Relaxed structures: Pm-3m SrTiO3(110) on R-3m SrCN2(01-12)

3 cells of SrTiO3(110) on 3 of SrCN2(01-12), with [1-11] along [20-2-1]; the film is strained by +1.3% and +0.3% in the plane and −0.4% along its normal. The learned potential PET-MAD placed the film on the substrate, for up to three pairs of terminations. DFT then relaxed up to 6 Å on each side of the interface, with the rest of the substrate held and the rest of the film rigid, and the same atoms of each slab alone.

The interface (18 C, 36 N, 63 O, 39 Sr and 21 Ti atoms), relaxed in r2SCAN+rVV10:
177
Lattice="3.9522 5.533 0 -7.9044 5.533 0 0 0 50.4" pbc="T T F"
N 0.002 2.302 6.996
N -3.95 7.835 6.996
N 0.002 7.835 6.996
C 0.003 1.136 7.349
C -3.95 6.669 7.349
C 0.003 6.669 7.349
Sr -1.973 3.843 7.393
Sr 1.979 3.843 7.393
Sr -1.973 9.376 7.393
N -3.949 5.491 7.732
N 0.003 5.491 7.732
N -3.949 11.024 7.732
N -1.977 3.756 9.956
N 1.975 3.756 9.956
N -1.977 9.289 9.956
C -1.977 2.625 10.432
Sr -3.952 5.396 10.393
Sr 0.001 5.396 10.393
C -5.929 8.158 10.432
C -1.977 8.158 10.432
Sr -3.952 10.929 10.393
N -1.977 1.496 10.912
N -5.929 7.029 10.912
N -1.977 7.029 10.912
N -3.952 5.188 13.025
N 0 5.188 13.025
N -3.952 10.721 13.025
C -3.952 4.065 13.534
C 0 4.065 13.534
Sr -5.928 6.832 13.534
Sr -1.976 6.832 13.534
Sr 1.976 6.832 13.534
C -3.952 9.598 13.534
N -3.952 2.942 14.042
N 0 2.942 14.042
N -3.952 8.475 14.042
N -5.928 6.599 16.144
N -1.976 6.599 16.144
N 1.976 6.599 16.144
Sr 0 2.71 16.652
C -5.928 5.476 16.652
C -1.976 5.476 16.652
C 1.976 5.476 16.652
Sr -3.952 8.243 16.652
Sr 0 8.243 16.652
N -5.928 4.354 17.16
N -1.976 4.354 17.16
N 1.976 4.354 17.16
N -0.101 2.455 19.231
N -3.932 7.946 19.251
N 0.061 8.123 19.292
C -0.099 1.303 19.662
C 0.141 6.981 19.749
Sr 1.921 3.971 19.768
Sr -1.928 4.282 19.777
Sr -1.988 9.649 19.752
C -3.992 6.871 19.851
N -0.083 0.148 20.089
N 0.203 5.846 20.219
N -4.051 5.795 20.448
N -1.669 4.548 22.346
N 1.756 3.551 22.416
N -2.168 9.424 22.369
C -1.656 3.318 22.484
N -1.664 2.099 22.586
Sr 3.709 5.496 22.63
Sr 0.31 6.072 22.87
C 1.551 2.568 23.114
Sr -4.031 5.478 23.074
C -1.75 8.614 23.188
N -6.569 7.088 23.817
N -1.273 7.847 24.026
O 2.431 5.454 24.709
O -3.994 7.305 24.733
O -2.793 3.922 24.802
Sr -0.892 2.249 25.613
O -5.163 4.953 25.561
Ti -5.411 6.899 25.733
Ti -4.077 3.218 25.767
O 0.379 6.816 25.849
Sr -3.542 9.537 25.929
O 1.673 3.171 26.018
Ti 1.246 5.029 26.034
Sr -2.162 6.055 25.987
O -0.481 4.471 26.965
O -7.096 6.299 27.029
O -1.748 8.244 27.135
O -4.355 7.177 27.325
O -3.114 3.621 27.358
O 2.19 5.431 27.469
Ti -1.547 4.072 28.542
Ti -0.193 0.43 28.575
O -0.94 2.256 28.575
Sr 1.769 3.133 28.635
Sr -4.855 4.994 28.603
O -2.21 5.947 28.592
Sr 0.413 6.917 28.64
Ti -2.872 7.776 28.591
O -3.611 9.606 28.588
O -0.205 4.563 29.863
O -6.789 6.414 29.881
O -1.557 8.263 29.927
O -2.856 3.647 30
O 2.43 5.513 30.047
O -4.181 7.324 30.012
Sr -0.897 2.255 31.33
Ti -4.191 3.177 31.33
O 1.737 3.177 31.33
O -4.85 5.021 31.33
Ti 1.079 5.021 31.33
Sr -2.215 5.944 31.33
Ti -5.508 6.866 31.33
O 0.42 6.866 31.33
Sr -3.532 9.632 31.33
O -2.873 3.638 32.704
O -0.239 4.56 32.704
O 2.396 5.483 32.704
O -6.826 6.405 32.704
O -4.191 7.327 32.704
O -1.556 8.249 32.704
Ti -0.239 0.411 34.079
O -0.897 2.255 34.079
Sr 1.737 3.177 34.079
Ti -1.556 4.099 34.079
Sr -4.85 5.021 34.079
O -2.215 5.944 34.079
Sr 0.42 6.866 34.079
Ti -2.873 7.788 34.079
O -3.532 9.632 34.079
O -2.873 3.638 35.454
O -0.239 4.56 35.454
O 2.396 5.483 35.454
O -6.826 6.405 35.454
O -4.191 7.327 35.454
O -1.556 8.249 35.454
Sr -0.897 2.255 36.828
Ti -4.191 3.177 36.828
O 1.737 3.177 36.828
O -4.85 5.021 36.828
Ti 1.079 5.021 36.828
Sr -2.215 5.944 36.828
Ti -5.508 6.866 36.828
O 0.42 6.866 36.828
Sr -3.532 9.632 36.828
O -2.873 3.638 38.203
O -0.239 4.56 38.203
O 2.396 5.483 38.203
O -6.826 6.405 38.203
O -4.191 7.327 38.203
O -1.556 8.249 38.203
Sr 1.774 3.185 39.546
Sr -4.813 5.029 39.546
Sr 0.457 6.873 39.546
Ti -0.175 0.43 39.587
O -0.914 2.251 39.577
Ti -1.492 4.119 39.587
O -2.232 5.94 39.577
Ti -2.809 7.807 39.587
O -3.549 9.629 39.577
O -3.043 3.578 40.804
O 2.227 5.423 40.804
O -4.36 7.267 40.804
O -0.425 4.502 41.076
O -7.012 6.346 41.076
O -1.743 8.191 41.076
Sr -0.818 2.287 42.306
Sr -2.135 5.976 42.306
Sr -3.452 9.664 42.306
Ti -3.92 3.269 42.35
Ti 1.35 5.113 42.35
Ti -5.237 6.957 42.35
O 1.589 3.127 42.458
O -4.998 4.972 42.458
O 0.271 6.816 42.458
O -2.601 3.738 43.382
O 2.669 5.583 43.382
O -3.918 7.427 43.382

The strained slab of Pm-3m SrTiO3(110) alone (63 O, 21 Sr and 21 Ti atoms), relaxed in r2SCAN+rVV10:
105
Lattice="3.9522 5.533 0 -7.9044 5.533 0 0 0 32" pbc="T T F"
O -2.68 3.704 6.716
O 2.589 5.548 6.716
O -3.998 7.392 6.716
O 1.533 3.1 7.658
O -5.054 4.945 7.657
O 0.216 6.789 7.657
Sr -0.891 2.253 7.754
Ti -3.996 3.234 7.754
Ti 1.274 5.078 7.754
Sr -2.208 5.942 7.754
Ti -5.313 6.922 7.754
Sr -3.525 9.63 7.754
O -0.502 4.467 8.964
O -7.089 6.311 8.965
O -1.82 8.156 8.964
O -3.117 3.546 9.305
O 2.152 5.39 9.305
O -4.435 7.234 9.305
Ti -0.219 0.406 10.479
O -0.972 2.224 10.489
Sr 1.727 3.162 10.535
Ti -1.536 4.095 10.479
Sr -4.86 5.006 10.535
O -2.289 5.912 10.489
Sr 0.409 6.851 10.535
Ti -2.854 7.783 10.479
O -3.607 9.601 10.489
O -0.241 4.552 11.803
O -6.828 6.396 11.803
O -1.558 8.241 11.803
O -2.883 3.63 11.928
O 2.387 5.474 11.928
O -4.2 7.318 11.928
Sr -0.912 2.242 13.241
Ti -4.206 3.164 13.241
O 1.723 3.164 13.241
O -4.864 5.008 13.241
Ti 1.064 5.008 13.241
Sr -2.23 5.93 13.241
Ti -5.523 6.852 13.241
O 0.405 6.852 13.241
Sr -3.547 9.619 13.241
O -2.888 3.625 14.615
O -0.253 4.547 14.615
O 2.381 5.469 14.615
O -6.84 6.391 14.615
O -4.206 7.314 14.615
O -1.571 8.236 14.615
Ti -0.253 0.397 15.99
O -0.912 2.242 15.99
Sr 1.723 3.164 15.99
Ti -1.571 4.086 15.99
Sr -4.864 5.008 15.99
O -2.23 5.93 15.99
Sr 0.405 6.852 15.99
Ti -2.888 7.775 15.99
O -3.547 9.619 15.99
O -2.888 3.625 17.365
O -0.253 4.547 17.365
O 2.381 5.469 17.365
O -6.84 6.391 17.365
O -4.206 7.314 17.365
O -1.571 8.236 17.365
Sr -0.912 2.242 18.739
Ti -4.206 3.164 18.739
O 1.723 3.164 18.739
O -4.864 5.008 18.739
Ti 1.064 5.008 18.739
Sr -2.23 5.93 18.739
Ti -5.523 6.852 18.739
O 0.405 6.852 18.739
Sr -3.547 9.619 18.739
O -2.888 3.625 20.114
O -0.253 4.547 20.114
O 2.381 5.469 20.114
O -6.84 6.391 20.114
O -4.206 7.314 20.114
O -1.571 8.236 20.114
Ti -0.189 0.416 21.498
O -0.929 2.238 21.488
Sr 1.759 3.171 21.457
Ti -1.507 4.105 21.498
Sr -4.828 5.016 21.457
O -2.246 5.927 21.488
Sr 0.442 6.86 21.457
Ti -2.824 7.794 21.498
O -3.564 9.615 21.488
O -3.057 3.565 22.715
O 2.212 5.409 22.715
O -4.375 7.253 22.715
O -0.44 4.489 22.987
O -7.027 6.333 22.987
O -1.757 8.178 22.987
Sr -0.832 2.273 24.218
Sr -2.15 5.962 24.218
Sr -3.467 9.651 24.218
Ti -3.935 3.255 24.261
Ti 1.335 5.1 24.261
Ti -5.252 6.944 24.261
O 1.574 3.114 24.369
O -5.013 4.958 24.369
O 0.257 6.803 24.369
O -2.615 3.725 25.293
O 2.654 5.569 25.293
O -3.933 7.414 25.293
